Relaxed structures: amorphous Co85B10Ga5

A learned potential made each cell by melting and quenching, and DFT then relaxed it at 0 K.

A cell of the glass, with its volume free (10 B, 85 Co and 5 Ga atoms), relaxed in r2SCAN:
100
Lattice="10.1735 0 0 0 10.1735 0 0 0 10.1735" pbc="T T T"
Co 9.69 0.877 0.021
Co 8.63 5.954 0.041
Ga 0.992 6.805 0.05
Co 8.5 3.618 0.124
Co 6.276 5.417 0.066
Co 4.55 1.174 0.425
Co 6.93 1.879 0.362
Co 3.5 9.118 0.784
Co 2.022 0.784 0.887
Co 0.588 2.889 1.146
Co 3.042 2.949 1.218
Co 0.654 8.946 1.174
Co 5.904 9.595 1.254
Co 8.306 9.828 1.546
Co 1.69 5.03 1.658
Co 4.434 5.143 1.671
Co 5.421 7.295 1.746
Co 7.815 7.181 1.94
Co 8.611 2.247 2.099
Ga 7.153 4.509 2.078
Ga 2.81 7.139 2.093
Co 5.238 2.903 2.203
Co 0.132 0.693 2.414
Ga 0.001 6.655 2.357
Co 4.133 0.784 2.644
Co 6.674 1.12 2.638
Co 9.54 4.38 2.781
Co 2.109 9.508 2.88
B 1.291 3.689 3.071
Co 4.421 8.744 3.217
Co 2.074 1.791 3.349
Co 3.307 4.034 3.347
Co 9.549 8.74 3.281
Co 7.009 8.999 3.354
Co 6.173 6.839 3.869
Co 3.992 6.155 4.005
Co 8.45 0.592 4.111
B 5.911 2.223 4.108
Co 10.152 2.407 4.071
Co 5.709 4.308 4.129
Co 1.552 5.593 4.094
Co 7.94 5.482 4.15
B 8.11 7.55 4.269
Co 7.785 2.891 4.451
Co 4.044 2.28 4.605
Co 2.051 7.914 4.626
Co 5.694 0.267 4.683
Co 10.025 6.904 4.807
Co 0.702 10.11 4.755
Ga 3.145 0.096 5.07
Co 1.927 3.622 5.284
Co 9.53 4.284 5.429
Co 4.408 8.16 5.387
B 1.389 1.734 5.541
Co 6.606 8.399 5.703
Co 8.868 9.004 5.664
Co 4.214 4.259 5.931
Co 5.58 6.191 6.019
Co 9.433 1.362 6.153
Co 5.894 2.38 6.196
Co 7.066 4.508 6.198
Co 3.028 6.287 6.17
Co 8.304 6.598 6.272
B 7.99 2.776 6.567
Co 0.698 8.149 6.644
Co 7.296 0.456 6.707
Co 0.818 5.497 6.758
Co 3.314 2.012 6.913
Co 4.92 10.06 6.893
Co 1.434 0.443 7.09
Co 2.899 8.711 7.063
Co 0.608 3.006 7.198
Co 2.64 4.195 7.712
B 4.756 3.27 7.773
Co 5.02 7.591 7.753
Co 7.496 8.38 7.788
Co 8.919 4.489 7.879
Co 9.439 9.69 7.952
Co 4.782 5.275 8.162
Co 7.098 6.05 8.181
Co 9.661 6.896 8.23
B 0.133 1.292 8.296
Co 8.339 1.915 8.345
Co 2.343 6.668 8.312
Co 6.731 3.645 8.414
Co 5.613 1.459 8.479
Co 3.216 0.341 8.786
B 3.704 2.413 8.976
B 3.314 8.404 9.012
Co 1.301 9.002 9.047
Co 1.753 2.259 9.179
B 9.975 2.788 9.244
Co 5.231 9.345 9.198
Co 0.688 4.635 9.28
Co 7.441 10.098 9.386
Co 3.024 4.824 9.895
Co 4.257 6.866 9.947
Co 5.048 3.466 10.032
Co 6.759 7.71 9.952
Co 9.045 8.391 9.968

A cell of the glass, with its volume free (10 B, 85 Co and 5 Ga atoms), relaxed in r2SCAN:
100
Lattice="10.1649 0 0 0 10.1649 0 0 0 10.1649" pbc="T T T"
B 8.99 5.801 0.131
Co 6.1 3.57 0.208
Co 0.473 9.371 0.217
Co 3.578 1.109 0.326
B 0.216 3.132 0.728
Co 2.308 3.451 0.679
Ga 5.647 6.021 0.714
Co 6.11 1.018 0.832
B 4.227 9.337 0.759
B 4.435 2.811 0.907
Co 1.253 1.289 1.107
Co 8.493 9.534 1.106
Co 7.822 7.014 1.26
Co 6.09 8.783 1.348
Co 8.172 2.063 1.443
Co 10.114 7.126 1.452
Co 2.395 9.389 1.522
Co 3.891 7.321 1.754
Co 9.685 4.775 1.907
Ga 7.293 4.478 2.022
Co 1.952 5.405 2.034
Co 4.256 4.554 2.106
B 1.865 7.462 2.124
Co 4.424 0.277 2.541
Co 3.201 2.337 2.483
Co 5.701 2.536 2.69
Co 0.848 2.896 2.688
Co 9.687 0.785 2.897
Co 7.15 0.607 3.035
Co 0.412 8.86 2.96
Co 6.013 6.459 3.091
Co 8.018 8.562 3.205
Co 1.974 0.647 3.535
Co 8.638 6.347 3.458
Co 8.48 2.798 3.605
Co 2.848 8.428 3.583
Co 5.527 8.679 3.624
Co 3.555 6.125 3.911
Co 0.967 6.68 3.88
Co 2.535 4.009 4.129
B 5.471 0.697 4.273
Ga 0.032 4.465 4.254
Co 4.971 4.108 4.421
Co 7.277 4.695 4.422
Co 3.906 2.016 4.684
Co 0.711 2.189 4.986
Co 6.537 2.273 5.008
B 5.536 5.956 5.014
Co 3.862 9.826 4.974
Co 8.701 0.977 5.064
Co 9.387 7.992 5.12
Co 7.041 7.328 5.219
Co 6.947 9.745 5.211
Co 0.434 9.927 5.177
Co 4.555 7.637 5.469
Ga 2.01 8.045 5.745
Co 1.835 5.596 5.817
Co 9.123 5.809 5.85
Co 8.514 3.3 6.088
Co 2.218 0.684 6.221
Co 4.082 5.282 6.329
Co 5.297 0.765 6.468
Co 2.7 3.069 6.532
Co 6.727 5.173 6.58
Co 0.5 3.917 6.664
Co 5.135 3.157 6.82
Co 8.817 9.445 6.969
Co 7.546 1.38 7.2
Co 10.097 1.375 7.165
Co 3.919 9.07 7.235
Co 6.495 9.091 7.321
Co 8.081 7.208 7.36
Co 5.573 7.014 7.477
Co 0.603 6.679 7.561
Co 1.01 9.039 7.696
Co 3.027 7.006 7.788
Ga 3.582 1.216 8.029
B 9.024 2.874 8.136
Co 7.105 3.584 8.139
Co 2.264 4.849 8.118
Co 9.166 5.067 8.088
Co 5.051 5.023 8.519
B 9.663 9.937 8.709
Co 5.711 1.792 8.773
Co 1.46 0.915 8.908
Co 0.784 3.151 8.881
Co 3.74 3.28 9.073
Co 7.602 0.015 9.19
Co 7.273 5.729 9.184
Co 5.226 9.739 9.184
Co 9.326 7.666 9.307
Co 2.794 9.252 9.291
Co 6.862 7.994 9.43
B 7.533 2.131 9.535
Co 4.442 7.571 9.551
Co 9.476 1.458 9.749
Co 8.701 3.796 10.022
Co 0.711 5.255 9.982
Co 1.862 7.332 10.144
Co 3.286 5.493 10.153

A cell of the glass, with its volume free (10 B, 85 Co and 5 Ga atoms), relaxed in r2SCAN:
100
Lattice="10.1799 0 0 0 10.1799 0 0 0 10.1799" pbc="T T T"
Co 9.327 4.989 0.054
Co 5.882 6.008 0.202
Co 3.485 5.194 0.476
B 8.27 2.287 0.759
Co 7.025 3.873 0.785
Co 4.867 9.648 0.901
Co 5.138 2.388 1.197
Co 1.265 4.708 1.201
Co 2.308 7.379 1.272
Co 8.921 9.073 1.321
Co 3.055 0.917 1.364
Co 10.129 7.113 1.358
Ga 6.941 0.405 1.536
Co 6.916 8.063 1.506
Co 7.898 5.96 1.676
Co 1.153 9.608 1.693
Co 1.225 2.263 1.823
Co 4.61 7.339 1.847
Co 9.498 1.109 1.886
Co 9.277 3.644 2.1
Ga 5.367 4.942 2.242
Co 3.317 3.297 2.365
B 1.396 6.107 2.563
Co 7.508 2.274 2.815
Co 3.226 9.082 2.813
Co 4.737 0.922 3.012
Co 3.193 5.714 3.237
Co 9.743 5.755 3.191
Co 8.981 8.099 3.429
Co 6.572 6.898 3.539
Co 5.928 9.112 3.472
Co 2.324 1.123 3.59
Ga 1.213 3.996 3.645
Co 1.221 7.781 3.561
Co 8.22 0.18 3.653
Co 7.628 4.505 3.687
Ga 5.542 2.947 3.842
Co 0.374 9.984 3.95
Co 9.81 2.15 4.095
B 4.187 9.77 4.45
Co 4.251 7.564 4.487
Co 3.228 3.262 4.726
Co 5.45 5.239 4.697
B 0.191 6.478 4.927
Co 6.397 0.883 4.956
Co 8.317 6.518 5
Co 9.501 4.462 5.252
Co 7.629 8.859 5.446
Co 2.408 9.332 5.407
Co 3.915 1.236 5.525
Co 2.129 7.006 5.54
Co 7.848 2.67 5.55
Co 9.201 0.537 5.836
Co 1.495 1.497 5.76
Co 3.498 5.263 5.792
Co 10.113 8.324 5.875
Co 6.085 7.077 5.984
Co 5.283 3.307 6.128
Co 5.202 9.386 6.145
B 9.89 2.586 6.177
Co 1.434 3.96 6.208
Co 7.25 4.894 6.274
Co 0.459 6.045 6.895
Co 4.021 7.593 7.022
Co 7.09 0.519 7.21
Co 8.202 6.988 7.25
B 6.822 8.663 7.375
Co 5.124 1.443 7.507
Co 5.165 5.263 7.545
Co 2.969 0.213 7.554
Ga 3.318 3.131 7.581
Co 9.281 4.071 7.646
Co 0.665 10.123 7.57
Co 1.841 8.085 7.723
Co 6.89 3.092 7.754
Co 8.768 9.235 7.848
Co 8.909 1.743 7.907
Co 1.032 2.266 7.91
Co 2.765 5.713 7.889
B 10.001 7.64 8.05
Co 6.127 7.191 8.417
B 9.466 5.946 8.504
Co 4.901 9.333 8.552
Co 7.381 5.163 8.785
Co 1.186 4.433 8.873
B 8.201 3.206 9.382
Co 5.106 3.698 9.382
Co 3.817 7.159 9.425
Co 4.101 1.257 9.502
Co 1.1 6.616 9.502
Co 7.045 9.354 9.517
Co 6.708 1.617 9.56
Co 8.466 7.346 9.711
Co 0.376 8.841 9.703
Co 9.087 0.513 9.792
Co 1.379 0.882 9.799
Co 2.786 9.202 9.806
Co 10.101 2.747 10.045
Co 2.602 2.988 10.069
B 5.562 8.025 10.14

A cell of the glass, with its volume free (10 B, 85 Co and 5 Ga atoms), relaxed in r2SCAN:
100
Lattice="10.181 0 0 0 10.181 0 0 0 10.181" pbc="T T T"
Co 7.744 1.902 0.026
Co 5.199 5.413 0.248
Co 9.57 7.607 0.257
Co 7.49 6.454 0.365
Ga 7.921 9.606 0.386
Co 9.952 1.25 0.53
Co 3.771 1.633 0.522
Co 1.485 3.211 0.614
Co 5.055 9.637 0.579
B 3.591 3.979 0.82
Co 2.604 9.615 0.848
Co 7.34 4.05 1.001
Ga 9.582 5.218 0.968
Co 1.817 7.461 1.093
Co 5.835 1.81 1.643
Co 0.023 9.462 1.676
Co 5.841 7.165 1.936
Co 9.327 2.99 2.072
Co 3.765 6.046 2.121
Ga 1.637 1.182 2.183
Co 5.287 4.175 2.244
Ga 1.646 5.028 2.179
Co 8.054 0.92 2.282
Co 8.112 8.191 2.341
Co 3.85 8.381 2.439
Co 10.154 7.104 2.535
Co 6.188 9.528 2.537
Co 3.43 2.887 2.564
Co 7.698 5.719 2.708
Co 3.917 0.506 2.963
Co 7.238 3.279 3.284
Co 1.635 8.906 3.33
Co 1.082 3.079 3.496
B 9.635 9.002 3.554
Co 9.803 5.041 3.674
Co 10 0.851 3.828
Co 6.06 1.295 3.943
Co 5.66 5.465 4.096
Co 3.14 4.78 4.193
Co 1.469 6.472 4.19
Co 6.76 7.433 4.206
B 8.082 1.559 4.265
Co 7.832 9.73 4.332
Co 3.85 7.178 4.445
B 3.41 9.215 4.455
Co 8.977 7.334 4.613
Co 5.422 9.157 4.739
Co 9.273 3.073 4.765
Co 4.973 3.272 4.78
Co 2.733 2.457 4.87
Co 1.943 0.266 5.135
Co 7.846 5.043 5.06
Co 4.248 0.888 5.394
Co 1.168 4.237 5.62
Co 9.903 9.288 5.591
Co 7.08 2.821 5.665
B 4.423 5.33 5.701
Co 1.648 8.125 5.783
Co 0.677 1.941 6.083
Co 10.157 6.066 6.122
Co 8.692 1.039 6.244
Co 2.721 6.222 6.35
Co 5.449 7.071 6.277
Co 6.356 0.507 6.372
Co 7.588 8.643 6.436
Co 3.695 8.93 6.513
Co 3.29 3.869 6.653
Co 6.037 4.666 6.758
Co 7.901 6.362 6.935
Co 9.194 3.929 7.062
Co 5.073 2.454 7.186
Co 2.833 1.533 7.284
B 4.562 0.417 7.371
Co 1.315 9.908 7.397
B 9.368 9.537 7.62
Co 0.032 7.751 7.712
Co 7.424 2.502 7.922
B 4.255 7.556 7.897
Co 1.149 3.11 8.028
Co 1.416 5.314 8.071
Co 4.042 5.553 8.188
Co 5.672 8.945 8.218
Co 7.677 0.158 8.296
Co 9.767 1.349 8.34
Co 2.341 7.719 8.4
Co 6.071 6.568 8.522
Co 9.374 5.803 8.734
Co 7.976 8.019 8.737
Co 7.389 4.66 8.856
Co 3.423 9.788 8.854
Co 3.239 3.391 9.016
Co 5.609 0.981 9.082
Co 1.807 1.293 9.43
Co 9.458 3.407 9.545
B 0.926 6.794 9.468
Ga 5.565 3.237 9.626
Co 0.714 9.332 9.566
Co 2.636 5.566 10.094
Co 4.166 7.585 10.055
B 6.211 7.927 10.07
